Relaxed structures: F-43m ZnS(110) on C2/c Nb2O5(100)

4 cells of ZnS(110) on 3 of Nb2O5(100), with [001] along [001]; the film is strained by +3.2% and −3.9% in the plane and −0.4% along its normal. The learned potential PET-MAD placed the film on the substrate, for up to three pairs of terminations. DFT then relaxed up to 6 Å on each side of the interface, with the rest of the substrate held and the rest of the film rigid, and the same atoms of each slab alone.

The strained slab of F-43m ZnS(110) alone (40 S and 40 Zn atoms), relaxed in r2SCAN+rVV10:
80
Lattice="0 5.5447 0 -14.6041 0 0 0 0 30.72" pbc="T T F"
S -11.633 4.363 6.729
S -7.982 4.364 6.729
S -4.332 4.363 6.729
S -0.681 4.363 6.729
Zn -13.46 3.239 7.326
Zn -9.809 3.24 7.327
Zn -6.158 3.239 7.326
Zn -2.507 3.239 7.326
Zn -11.631 0.076 8.656
Zn -7.98 0.075 8.656
Zn -4.329 0.075 8.656
Zn -0.678 0.075 8.656
S -13.457 1.501 8.774
S -9.806 1.501 8.774
S -6.154 1.501 8.774
S -2.504 1.501 8.774
S -11.631 4.296 10.616
S -7.98 4.296 10.616
S -4.329 4.296 10.616
S -0.678 4.296 10.616
Zn -13.457 2.869 10.666
Zn -9.806 2.869 10.666
Zn -6.155 2.869 10.666
Zn -2.504 2.869 10.666
Zn -11.632 0.081 12.526
Zn -7.981 0.081 12.526
Zn -4.33 0.081 12.526
Zn -0.678 0.081 12.526
S -13.457 1.501 12.526
S -9.806 1.501 12.526
S -6.155 1.501 12.526
S -2.504 1.501 12.526
Zn -13.457 2.854 14.416
Zn -9.806 2.854 14.416
Zn -6.155 2.854 14.416
Zn -2.504 2.854 14.416
S -11.631 4.273 14.416
S -7.98 4.273 14.416
S -4.329 4.273 14.416
S -0.678 4.273 14.416
Zn -11.632 0.081 16.306
Zn -7.981 0.081 16.306
Zn -4.33 0.081 16.306
Zn -0.678 0.081 16.306
S -13.457 1.501 16.306
S -9.806 1.501 16.306
S -6.155 1.501 16.306
S -2.504 1.501 16.306
Zn -13.457 2.854 18.197
Zn -9.806 2.854 18.197
Zn -6.155 2.854 18.197
Zn -2.504 2.854 18.197
S -11.631 4.273 18.197
S -7.98 4.273 18.197
S -4.329 4.273 18.197
S -0.678 4.273 18.197
Zn -11.631 0.091 20.055
Zn -7.98 0.091 20.055
Zn -4.329 0.091 20.055
Zn -0.678 0.091 20.055
S -13.456 1.519 20.107
S -9.805 1.519 20.107
S -6.154 1.519 20.107
S -2.503 1.519 20.107
S -11.631 4.269 21.949
S -7.98 4.269 21.949
S -4.329 4.269 21.949
S -0.678 4.269 21.949
Zn -13.456 2.843 22.066
Zn -9.805 2.843 22.066
Zn -6.154 2.843 22.066
Zn -2.503 2.843 22.066
Zn -11.634 0.46 23.395
Zn -7.983 0.46 23.395
Zn -4.332 0.46 23.395
Zn -0.681 0.46 23.395
S -13.459 1.586 23.991
S -9.808 1.586 23.991
S -6.157 1.586 23.991
S -2.506 1.586 23.991
